Relaxed structures from a DFT study of the reaction Si (second layer) + Ge (top layer) → Si (top layer) + Ge (second layer) (direct exchange between the top two layers; the two bonded atoms swap places directly, with no adatom or vacancy to help) on Cl-covered Ge(001)-2×1

They can include metastable forms and reference structures, such as a clean host or a free molecule. Learned potentials proposed many of the starting structures, and made any amorphous part.

A slab (Cl16Ge111H32Si), relaxed in r2SCAN+rVV10 with the first 64 atoms held:
160
Lattice="16.001 0 0 0 16.001 0 0 0 25" pbc="T T F"
H 2 0.829 6
H 6 0.829 6
H 10.001 0.829 6
H 14.001 0.829 6
H 2 3.171 6
H 6 3.171 6
H 10.001 3.171 6
H 14.001 3.171 6
H 2 4.829 6
H 6 4.829 6
H 10.001 4.829 6
H 14.001 4.829 6
H 2 7.171 6
H 6 7.171 6
H 10.001 7.171 6
H 14.001 7.171 6
H 2 8.83 6
H 6 8.83 6
H 10.001 8.83 6
H 14.001 8.83 6
H 2 11.172 6
H 6 11.172 6
H 10.001 11.172 6
H 14.001 11.172 6
H 2 12.83 6
H 6 12.83 6
H 10.001 12.83 6
H 14.001 12.83 6
H 2 15.172 6
H 6 15.172 6
H 10.001 15.172 6
H 14.001 15.172 6
Ge 2 2 7
Ge 6 2 7
Ge 10.001 2 7
Ge 14.001 2 7
Ge 2 6 7
Ge 6 6 7
Ge 10.001 6 7
Ge 14.001 6 7
Ge 2 10.001 7
Ge 6 10.001 7
Ge 10.001 10.001 7
Ge 14.001 10.001 7
Ge 2 14.001 7
Ge 6 14.001 7
Ge 10.001 14.001 7
Ge 14.001 14.001 7
Ge 0 2 8.414
Ge 4 2 8.414
Ge 8.001 2 8.414
Ge 12.001 2 8.414
Ge 0 6 8.414
Ge 4 6 8.414
Ge 8.001 6 8.414
Ge 12.001 6 8.414
Ge 0 10.001 8.414
Ge 4 10.001 8.414
Ge 8.001 10.001 8.414
Ge 12.001 10.001 8.414
Ge 0 14.001 8.414
Ge 4 14.001 8.414
Ge 8.001 14.001 8.414
Ge 12.001 14.001 8.414
Ge 4.028 0 9.823
Ge 7.973 0 9.823
Ge 12.027 0 9.824
Ge 15.973 0 9.823
Ge 4.029 4.001 9.824
Ge 7.972 4 9.822
Ge 12.027 4.001 9.824
Ge 15.973 4.001 9.824
Ge 4.027 8 9.821
Ge 7.973 8.001 9.821
Ge 12.032 8 9.819
Ge 15.975 8.001 9.823
Ge 4.029 12 9.824
Ge 7.972 12.001 9.822
Ge 12.027 12 9.824
Ge 15.973 12.001 9.824
Ge 2 0 11.16
Ge 9.999 0 11.162
Ge 2 4.001 11.16
Ge 9.998 3.999 11.158
Ge 2.001 8 11.159
Ge 10.004 8 11.151
Ge 2 12.001 11.16
Ge 9.998 12.002 11.158
Ge 6.001 0 11.31
Ge 14 0 11.31
Ge 6.003 4.003 11.312
Ge 13.999 4.002 11.312
Ge 5.999 8.001 11.307
Ge 14.002 8.001 11.308
Ge 6.002 11.998 11.313
Ge 13.999 11.999 11.312
Ge 2 2 12.536
Ge 9.999 2.001 12.537
Ge 2.003 6.001 12.536
Ge 10.004 6.003 12.527
Ge 2.002 10 12.535
Ge 10.005 9.998 12.527
Ge 2 14.001 12.536
Ge 10 13.999 12.537
Ge 6.001 2.001 12.766
Ge 14 2.001 12.766
Ge 6.009 6.005 12.767
Ge 14 6.004 12.768
Ge 6.009 9.996 12.768
Ge 14 9.997 12.768
Ge 6.001 14 12.765
Ge 14 14.001 12.766
Ge 0.089 2 14.078
Ge 3.911 2 14.078
Ge 8.089 2.008 14.081
Ge 11.91 2.002 14.08
Ge 0.091 6.001 14.078
Ge 3.915 6.001 14.078
Ge 8.102 6.042 14.079
Ge 11.907 6.01 14.077
Ge 0.091 10 14.078
Ge 3.915 10.001 14.077
Ge 8.103 9.958 14.079
Ge 11.906 9.993 14.077
Ge 0.089 14 14.079
Ge 3.911 14.001 14.078
Ge 8.089 13.993 14.081
Ge 11.91 14 14.08
Ge 0.74 -0.001 15.334
Ge 3.261 0.001 15.334
Ge 8.739 0 15.335
Ge 11.261 0.001 15.334
Ge 0.739 4 15.334
Ge 3.261 4.002 15.333
Ge 8.738 4.023 15.324
Ge 11.259 4.007 15.329
Ge 0.74 8 15.335
Ge 3.262 8.001 15.333
Si 8.723 8 15.319
Ge 11.196 8.002 15.317
Ge 0.74 12 15.334
Ge 3.262 12.001 15.333
Ge 8.74 11.978 15.324
Ge 11.261 11.995 15.33
Cl 8.022 8.001 17.239
Cl 7.999 4.021 17.346
Cl 8.002 11.977 17.347
Cl 0.003 -0.001 17.354
Cl 4.001 -0.001 17.353
Cl 8.004 0 17.356
Cl 11.999 0 17.354
Cl -0.001 4.001 17.353
Cl 3.998 4.003 17.354
Cl 11.991 4.005 17.352
Cl 4.007 8.002 17.352
Cl 11.908 8.002 17.35
Cl 15.996 8 17.353
Cl 0.002 12 17.354
Cl 4.001 12.002 17.353
Cl 11.997 11.996 17.351

A slab (Cl16Ge111H32Si), relaxed in r2SCAN+rVV10 with the first 64 atoms held:
160
Lattice="16.001 0 0 0 16.001 0 0 0 25" pbc="T T F"
H 2 0.829 6
H 6 0.829 6
H 10.001 0.829 6
H 14.001 0.829 6
H 2 3.171 6
H 6 3.171 6
H 10.001 3.171 6
H 14.001 3.171 6
H 2 4.829 6
H 6 4.829 6
H 10.001 4.829 6
H 14.001 4.829 6
H 2 7.171 6
H 6 7.171 6
H 10.001 7.171 6
H 14.001 7.171 6
H 2 8.83 6
H 6 8.83 6
H 10.001 8.83 6
H 14.001 8.83 6
H 2 11.172 6
H 6 11.172 6
H 10.001 11.172 6
H 14.001 11.172 6
H 2 12.83 6
H 6 12.83 6
H 10.001 12.83 6
H 14.001 12.83 6
H 2 15.172 6
H 6 15.172 6
H 10.001 15.172 6
H 14.001 15.172 6
Ge 2 2 7
Ge 6 2 7
Ge 10.001 2 7
Ge 14.001 2 7
Ge 2 6 7
Ge 6 6 7
Ge 10.001 6 7
Ge 14.001 6 7
Ge 2 10.001 7
Ge 6 10.001 7
Ge 10.001 10.001 7
Ge 14.001 10.001 7
Ge 2 14.001 7
Ge 6 14.001 7
Ge 10.001 14.001 7
Ge 14.001 14.001 7
Ge 0 2 8.414
Ge 4 2 8.414
Ge 8.001 2 8.414
Ge 12.001 2 8.414
Ge 0 6 8.414
Ge 4 6 8.414
Ge 8.001 6 8.414
Ge 12.001 6 8.414
Ge 0 10.001 8.414
Ge 4 10.001 8.414
Ge 8.001 10.001 8.414
Ge 12.001 10.001 8.414
Ge 0 14.001 8.414
Ge 4 14.001 8.414
Ge 8.001 14.001 8.414
Ge 12.001 14.001 8.414
Ge 4.028 0.001 9.824
Ge 7.972 -0.001 9.823
Ge 12.027 0.001 9.823
Ge 15.972 0.001 9.824
Ge 4.028 4.001 9.82
Ge 7.974 3.999 9.821
Ge 12.032 4.001 9.819
Ge 15.975 4.001 9.823
Ge 4.027 8 9.825
Ge 7.972 8 9.823
Ge 12.026 8 9.824
Ge 15.972 8.001 9.825
Ge 4.03 12 9.822
Ge 7.974 12.001 9.824
Ge 12.028 12.002 9.824
Ge 15.974 12.001 9.824
Ge 2 0 11.162
Ge 9.999 -0.002 11.16
Ge 2.002 4.002 11.16
Ge 10.004 4.001 11.15
Ge 1.999 8 11.159
Ge 9.998 8.001 11.159
Ge 2.001 12.001 11.159
Ge 10 11.999 11.162
Ge 6.002 0.004 11.312
Ge 13.999 0.003 11.312
Ge 6.001 3.998 11.305
Ge 14.002 4 11.308
Ge 6.002 7.997 11.312
Ge 13.998 8 11.312
Ge 6.001 12 11.31
Ge 14 12.003 11.311
Ge 2.003 2.002 12.535
Ge 10.004 2.004 12.526
Ge 2.004 6.001 12.536
Ge 10.003 5.998 12.53
Ge 2 10 12.534
Ge 9.999 9.998 12.537
Ge 2 14 12.536
Ge 10.001 14 12.536
Ge 6.011 2.005 12.769
Ge 13.999 2.004 12.767
Ge 6.009 5.992 12.766
Ge 13.999 5.996 12.766
Ge 6.003 9.999 12.766
Ge 13.999 10.002 12.766
Ge 6.001 14.001 12.764
Ge 14 14.003 12.767
Ge 0.09 1.999 14.076
Ge 3.916 2.002 14.077
Ge 8.104 2.039 14.078
Ge 11.905 2.012 14.076
Ge 0.091 6.001 14.076
Ge 3.916 6.001 14.079
Ge 8.1 5.957 14.081
Ge 11.908 5.992 14.079
Ge 0.088 9.999 14.077
Ge 3.912 10 14.078
Ge 8.09 9.989 14.083
Ge 11.909 9.999 14.08
Ge 0.09 14 14.078
Ge 3.911 14.002 14.076
Ge 8.089 14.007 14.08
Ge 11.911 14.003 14.079
Ge 0.741 0 15.335
Ge 3.263 0.002 15.332
Ge 8.74 0.02 15.324
Ge 11.261 0.008 15.327
Ge 0.738 4 15.332
Ge 3.26 4.002 15.333
Si 8.724 3.997 15.314
Ge 11.194 4.001 15.318
Ge 0.74 8 15.335
Ge 3.263 8 15.337
Ge 8.738 7.975 15.327
Ge 11.259 7.995 15.332
Ge 0.74 11.999 15.331
Ge 3.262 12.002 15.332
Ge 8.736 11.998 15.337
Ge 11.259 12.002 15.333
Cl 8.019 3.997 17.232
Cl 8.005 0.019 17.348
Cl 11.995 0.006 17.348
Cl 15.988 3.998 17.348
Cl 15.998 12 17.349
Cl 0.009 0 17.357
Cl 4.002 0.005 17.351
Cl 4.006 4.001 17.353
Cl 11.901 3.998 17.353
Cl 0.008 8.002 17.357
Cl 3.997 8.002 17.359
Cl 8 7.972 17.351
Cl 11.992 7.999 17.354
Cl 4.005 12.004 17.35
Cl 8.004 11.998 17.361
Cl 11.997 12.002 17.353

A slab (Cl16Ge111H32Si), relaxed in r2SCAN+rVV10 with the first 64 atoms held:
160
Lattice="16.001 0 0 0 16.001 0 0 0 25" pbc="T T F"
H 2 0.829 6
H 6 0.829 6
H 10.001 0.829 6
H 14.001 0.829 6
H 2 3.171 6
H 6 3.171 6
H 10.001 3.171 6
H 14.001 3.171 6
H 2 4.829 6
H 6 4.829 6
H 10.001 4.829 6
H 14.001 4.829 6
H 2 7.171 6
H 6 7.171 6
H 10.001 7.171 6
H 14.001 7.171 6
H 2 8.83 6
H 6 8.83 6
H 10.001 8.83 6
H 14.001 8.83 6
H 2 11.172 6
H 6 11.172 6
H 10.001 11.172 6
H 14.001 11.172 6
H 2 12.83 6
H 6 12.83 6
H 10.001 12.83 6
H 14.001 12.83 6
H 2 15.172 6
H 6 15.172 6
H 10.001 15.172 6
H 14.001 15.172 6
Ge 2 2 7
Ge 6 2 7
Ge 10.001 2 7
Ge 14.001 2 7
Ge 2 6 7
Ge 6 6 7
Ge 10.001 6 7
Ge 14.001 6 7
Ge 2 10.001 7
Ge 6 10.001 7
Ge 10.001 10.001 7
Ge 14.001 10.001 7
Ge 2 14.001 7
Ge 6 14.001 7
Ge 10.001 14.001 7
Ge 14.001 14.001 7
Ge 0 2 8.414
Ge 4 2 8.414
Ge 8.001 2 8.414
Ge 12.001 2 8.414
Ge 0 6 8.414
Ge 4 6 8.414
Ge 8.001 6 8.414
Ge 12.001 6 8.414
Ge 0 10.001 8.414
Ge 4 10.001 8.414
Ge 8.001 10.001 8.414
Ge 12.001 10.001 8.414
Ge 0 14.001 8.414
Ge 4 14.001 8.414
Ge 8.001 14.001 8.414
Ge 12.001 14.001 8.414
Ge 4.026 -0.001 9.822
Ge 7.972 0 9.822
Ge 12.028 -0.001 9.823
Ge 15.972 0 9.824
Ge 4.03 4.002 9.824
Ge 7.972 4 9.821
Ge 12.029 4.001 9.823
Ge 15.976 4.001 9.823
Ge 4.03 7.999 9.824
Ge 7.972 8.001 9.821
Ge 12.028 7.999 9.823
Ge 15.975 8.001 9.823
Ge 4.026 12.001 9.822
Ge 7.972 12.001 9.822
Ge 12.028 12.001 9.823
Ge 15.973 12.001 9.824
Ge 1.999 0 11.159
Ge 2.003 4.001 11.161
Ge 9.999 4 11.157
Ge 2.003 8 11.16
Ge 9.999 8 11.158
Ge 1.999 12.001 11.16
Ge 9.999 12.002 11.158
Ge 9.999 15.999 11.158
Ge 5.998 -0.001 11.308
Ge 13.999 0.001 11.311
Ge 6.004 4.004 11.312
Ge 14.002 4 11.308
Ge 6.003 7.997 11.312
Ge 14.002 8.001 11.308
Ge 5.999 12.002 11.308
Ge 13.999 12 11.311
Ge 2 2 12.535
Ge 9.999 1.998 12.531
Ge 2.012 6.001 12.537
Ge 9.988 6 12.537
Ge 2 10.001 12.535
Ge 9.999 10.002 12.531
Ge 1.998 14.001 12.536
Ge 9.998 14 12.537
Ge 5.998 1.999 12.761
Ge 13.998 2.002 12.768
Ge 6.034 6 12.781
Ge 14.002 6 12.762
Ge 5.998 10.002 12.761
Ge 13.998 9.999 12.768
Ge 5.999 14.001 12.765
Ge 13.998 14.001 12.767
Si 8.109 6.001 14.04
Ge 0.089 2.001 14.078
Ge 3.911 2 14.078
Ge 8.087 2.01 14.071
Ge 11.905 2.004 14.078
Ge 0.094 6 14.074
Ge 3.928 6 14.082
Ge 11.91 6.001 14.075
Ge 0.089 9.999 14.078
Ge 3.911 10.001 14.078
Ge 8.087 9.991 14.071
Ge 11.905 9.998 14.078
Ge 0.088 14 14.08
Ge 3.91 14.001 14.078
Ge 8.087 14.001 14.081
Ge 11.908 14.001 14.08
Ge 0.74 0 15.334
Ge 3.261 0 15.334
Ge 8.736 0.008 15.333
Ge 11.257 0.003 15.333
Ge 0.74 4.001 15.332
Ge 3.263 4.002 15.335
Ge 8.72 4.038 15.293
Ge 11.243 4.006 15.326
Ge 0.742 7.998 15.332
Ge 3.263 8 15.334
Ge 8.72 7.962 15.293
Ge 11.243 7.996 15.326
Ge 0.738 11.999 15.335
Ge 3.261 12.001 15.334
Ge 8.735 11.992 15.333
Ge 11.257 12 15.334
Cl 7.957 4.048 17.305
Cl 15.995 4.003 17.349
Cl -0.001 7.998 17.35
Cl 7.956 7.95 17.305
Cl 0.002 0.002 17.354
Cl 4.001 0 17.353
Cl 7.999 0.008 17.353
Cl 11.997 0.003 17.352
Cl 3.988 3.996 17.359
Cl 11.953 4.002 17.355
Cl 3.991 8.007 17.357
Cl 11.957 7.999 17.354
Cl -0.001 11.999 17.354
Cl 4 12.002 17.353
Cl 7.997 11.989 17.353
Cl 11.994 11.999 17.353
